Relaxed surfaces of CaZn2O3 (Immm)

Miller indices refer to the conventional cell with roughly a = 3.2 Å, b = 4.2 Å, c = 10.4 Å. A slab's termination, or an adsorbate's site, needn't be the most stable one. Unless it was free, the lattice is the bulk crystal's, which may come from another functional.

A (010) slab (5 Ca, 15 O and 10 Zn atoms), relaxed in r2SCAN with the first 6 atoms held:
30
Lattice="3.1548 0 0 0 10.3148 0 0 0 23.4847" pbc="T T F"
Ca 0 0 11.742
O 1.577 1.929 11.742
Zn 0 3.224 11.742
O 0 5.157 11.742
Zn 0 7.091 11.742
O 1.577 8.386 11.742
O 1.577 1.944 7.421
O 1.577 8.371 7.421
Zn 0 3.251 7.486
Zn 0 7.063 7.486
O 0 5.157 7.742
Ca 0 0 7.761
O 1.577 0 9.574
Zn 1.577 1.967 9.603
O 0 3.173 9.634
Ca 1.577 5.157 9.584
O 0 7.142 9.634
Zn 1.577 8.348 9.603
O 1.577 0 13.911
Zn 1.577 1.967 13.881
O 0 3.173 13.85
Ca 1.577 5.157 13.9
O 0 7.142 13.85
Zn 1.577 8.348 13.881
Ca 0 0 15.724
O 0 5.157 15.742
Zn 0 3.251 15.999
Zn 0 7.063 15.999
O 1.577 1.944 16.063
O 1.577 8.371 16.063

A (103) slab (10 Ca, 30 O and 20 Zn atoms), relaxed in r2SCAN with the first 14 atoms held:
60
Lattice="7.3124 0 0 2.4497 8.1025 0 0 0 26.6427" pbc="T T F"
O 4.862 2.952 12.159
O 6.087 7.003 12.159
O 0.848 1.954 13.18
Zn 1.457 3.981 13.177
O 2.073 6.006 13.18
Zn 2.682 8.032 13.177
Ca 3.229 1.235 13.321
Ca 4.454 5.286 13.321
O 5.61 0.515 13.463
Zn 6.226 2.539 13.466
O 6.835 4.566 13.463
Zn 7.451 6.591 13.466
O 2.821 3.569 14.484
O 4.045 7.62 14.484
O 1.425 1.719 7.905
Zn 3.079 1.144 8.421
O 4.962 0.824 8.544
Zn 5.475 2.781 8.645
Ca 1.267 3.799 8.647
O 6.366 4.619 8.623
Ca 7.317 0.268 8.709
Zn 6.966 6.635 8.693
O 3.654 3.586 8.788
O 5.092 7.165 8.838
Zn 4.472 5.328 8.886
O 8.759 6.26 9.125
O 6.768 2.278 10.061
Zn 3.453 3.374 10.814
Zn 4.759 7.426 10.837
O 2.895 1.37 10.877
O 4.16 5.365 10.929
Zn 2.218 5.969 10.995
Ca 5.235 0.826 11.058
Zn 1.007 1.887 11.145
O 1.522 4.015 11.111
Ca 6.435 4.418 11.096
O 2.784 7.945 11.124
Zn 5.451 0.582 15.497
O 6.124 2.627 15.519
Ca 2.473 6.154 15.546
O 7.386 6.557 15.531
Ca 1.224 1.643 15.585
Zn 6.69 4.602 15.648
O 4.748 5.206 15.714
O 3.563 1.099 15.766
Zn 4.149 3.145 15.806
Zn 5.455 7.198 15.828
O 7.002 0.191 16.581
O 7.461 4.312 17.518
O 3.816 3.406 17.805
Zn 4.436 5.244 17.757
Ca 6.454 2.201 17.934
Zn 1.942 3.936 17.95
O 5.254 6.985 17.855
O 2.542 5.952 18.02
Ca 7.64 6.772 17.996
Zn 3.433 7.791 17.998
O 1.497 1.645 18.099
Zn 3.379 1.325 18.221
O 5.033 0.75 18.738

A (011) slab (8 Ca, 24 O and 16 Zn atoms), relaxed in r2SCAN with the first 22 atoms held:
48
Lattice="5.7935 0 0 -1.7179 6.0713 0 0 0 30.6822" pbc="T T F"
O 5.193 1.469 12.158
O 4.334 4.505 12.158
Zn 3.61 2.661 12.649
Zn 2.751 5.697 12.649
O 1.889 2.174 13.383
O 1.03 5.21 13.383
Zn 0.168 1.687 14.117
Zn -0.691 4.723 14.117
O 4.379 2.879 14.609
O 3.52 5.914 14.609
Ca 3.092 0.875 15.341
Ca 2.233 3.911 15.341
O 0.945 1.907 16.073
O 0.086 4.942 16.073
Zn 0.222 0.063 16.565
Zn -0.637 3.098 16.565
O 3.435 2.611 17.299
O 2.576 5.647 17.299
Zn 1.714 2.124 18.033
Zn 0.855 5.16 18.033
O 0.991 0.28 18.524
O 0.132 3.316 18.524
Ca 3.759 6.022 7.96
O 3.388 0.866 8.24
O 2.528 4.065 8.222
Zn 2.075 2.241 8.68
Zn 1.066 5.152 8.812
O 0.348 1.624 9.393
O -0.675 4.958 9.465
Zn 4.359 1.316 10.157
Zn 3.505 4.197 10.171
O 2.793 2.43 10.714
O 1.972 5.473 10.716
Ca 1.47 0.437 11.304
Ca 0.74 3.501 11.616
Ca 4.585 1.284 19.066
Ca 3.855 4.348 19.378
O 2.532 2.355 19.968
O 1.634 5.384 19.966
Zn 1.82 0.589 20.512
Zn 0.966 3.47 20.525
O -1.511 5.899 21.217
O -0.817 3.161 21.29
Zn 2.541 5.705 21.87
Zn 3.25 2.545 22.002
O 1.937 3.919 22.442
O 2.797 0.72 22.46
Ca -0.152 4.835 22.722

A (110) slab (10 Ca, 30 O and 20 Zn atoms), relaxed in r2SCAN with the first 16 atoms held:
60
Lattice="5.2788 0 0 0 10.3148 0 0 0 27.6671" pbc="T T F"
O 2.451 1.929 12.569
O 5.09 3.229 12.569
O 5.09 7.086 12.569
O 2.451 8.386 12.569
Ca 1.508 0 13.834
O 4.147 0 13.834
Zn 4.147 1.933 13.834
Zn 1.508 3.224 13.834
O 1.508 5.157 13.834
Ca 4.147 5.157 13.834
Zn 1.508 7.091 13.834
Zn 4.147 8.381 13.834
O 0.565 1.929 15.098
O 3.205 3.229 15.098
O 3.205 7.086 15.098
O 0.565 8.386 15.098
O 1.223 1.895 7.78
O 1.223 8.42 7.78
Zn 0.363 3.369 8.539
O 5.067 5.157 8.494
Zn 0.363 6.945 8.539
Ca 0.276 0 8.577
Zn 2.788 1.821 8.769
Zn 2.788 8.493 8.769
O 3.274 0 9.116
Ca 2.995 5.157 9.215
O 4.319 2.439 9.796
O 4.319 7.876 9.796
O 1.692 3.448 10.165
O 1.692 6.867 10.165
O 0.591 0 11.079
Zn 0.729 2.001 11.163
Zn 0.729 8.314 11.163
Ca 3.515 0 11.356
Zn 3.372 3.232 11.351
Ca 0.689 5.157 11.399
Zn 3.372 7.083 11.351
O 3.568 5.157 11.458
O 2.087 0 16.209
Ca 4.966 0 16.268
Zn 2.284 1.925 16.316
Ca 2.14 5.157 16.311
Zn 2.284 8.389 16.316
Zn 4.926 3.157 16.504
Zn 4.926 7.158 16.504
O 5.065 5.157 16.588
O 3.964 1.709 17.502
O 3.964 8.605 17.502
O 1.336 2.719 17.871
O 1.336 7.596 17.871
Ca 2.66 0 18.452
O 2.381 5.157 18.551
Zn 2.867 3.336 18.898
Zn 2.867 6.979 18.898
Zn 0.013 1.788 19.128
Ca 0.1 5.157 19.09
Zn 0.013 8.527 19.128
O 0.588 0 19.173
O 4.433 3.263 19.887
O 4.433 7.052 19.887
